Tetragonal SrMoH6 from first principles

This crystal was modelled from SrMoF6 (I4/m; itself a constructed crystal) by replacing F by H.

Method
Our DFT code relaxed the cell in PBEsol, with our DFT code's soft PAW datasets, plane waves to 420 eV, Gaussian smearing of 0.1 eV. A copy was also relaxed with the hybrid HSE06 (our DFT code) and r2SCAN (our DFT code).

Computing times, on virtual CPUs of a shared AMD EPYC server
Method | k-points | One run
PBEsol (our DFT code) | 9×9×9 | 60 s on 1 CPU
r2SCAN (our DFT code) | 9×9×9 | 37 s on 1 CPU
HSE06 (our DFT code) | 7×7×7 | 40 s on 4 CPUs
HSE06 (VASP) | 5×5×5 | not given
PBEsol+DMFT (w2dynamics) | 8×8×8 | not given
One run is the wall time to compute the 8-atom cell from scratch, at fixed geometry with those k-points, plus any analysis of its bands, orbitals and charges, which differs between methods. DMFT's k-points and times are for primitive cells, which can have fewer atoms, and one run covers its bands and all the iterations of its loop.

An atom moved by 1.3 Å as the cell relaxed, so its bonds may not be those that it was built with. A machine-learned potential finds that this structure, once disturbed, distorts and gains at least 440 meV per atom. PBEsol: This metal's phonons change too much with the k-mesh or smearing to give. HSE06 tends to make a metal's bands too wide and its moments too large, so a GGA is often nearer to measurement. The density of states is a broadened average over interpolated bands, and can be 20% or more from the value at the Fermi level itself. Bulk SrMoH6 was computed with parallel spins. At its relaxed geometry under PBEsol, the lower of two antiparallel starts ends about 35 meV per magnetic atom lower, so the moment, gap and stability given are not the ground state's.

Structure
{"space_group": "I4/mmm (No. 139)", "abc_angstrom": [4.994, 4.994, 8.213], "angles": [90, 90, 90], "sites": [["H", "4e", 0, 0, 0.2801], ["H", "8j", 0.1264, 0.5, 0], ["Sr", "2a", 0, 0, 0], ["Mo", "2b", 0, 0, 0.5]]}

Properties
Method | Formation energy (eV/atom) | Spin moment per atom (μB) | Volume per atom (Å³) | Density of states at E_F (states/eV per atom)
PBEsol | 0.278 | 0.42 | 12.80 | 0.18
HSE06 | 0.225 | 0.46 | 13.24 | 0.10
r2SCAN | 0.202 | 0.42 | 13.15 | 0.16

It has no band gap in PBEsol, and the states at the Fermi level are mainly H s and Mo d. It has none in HSE06 either. Dynamical mean-field theory (PBEsol+DMFT in w2dynamics; U = 3.7 eV and J = 0.53 eV on Mo d) describes the paramagnet at 600 K. Such results depend on U and J. The paramagnet is a bad metal, in which d electrons of Mo scatter too strongly to form quasiparticles, so it has no mass enhancement. It has unscreened d moments of up to 3.1 μB.

Stability
At 0 K, PBEsol finds it unstable in this magnetic order. In PBEsol it is unstable against its elements.